Relaxed crystal structures

Ti5MoSb2 (Pmmm), relaxed in PBEsol:
{"group": "Pmmm", "cell": {"a": 10.213, "b": 5.095, "c": 5.167}, "sites": [["Sb", "1e", 0, 0.5, 0], ["Sb", "1f", 0.5, 0.5, 0], ["Sb", "2j", 0.2491, 0, 0.5], ["Mo", "2q", 0, 0, 0.2508], ["Ti", "2s", 0.5, 0, 0.2516], ["Ti", "2l", 0.1187, 0.5, 0.5], ["Ti", "2l", 0.3724, 0.5, 0.5], ["Ti", "4y", 0.245, 0.2472, 0]]}
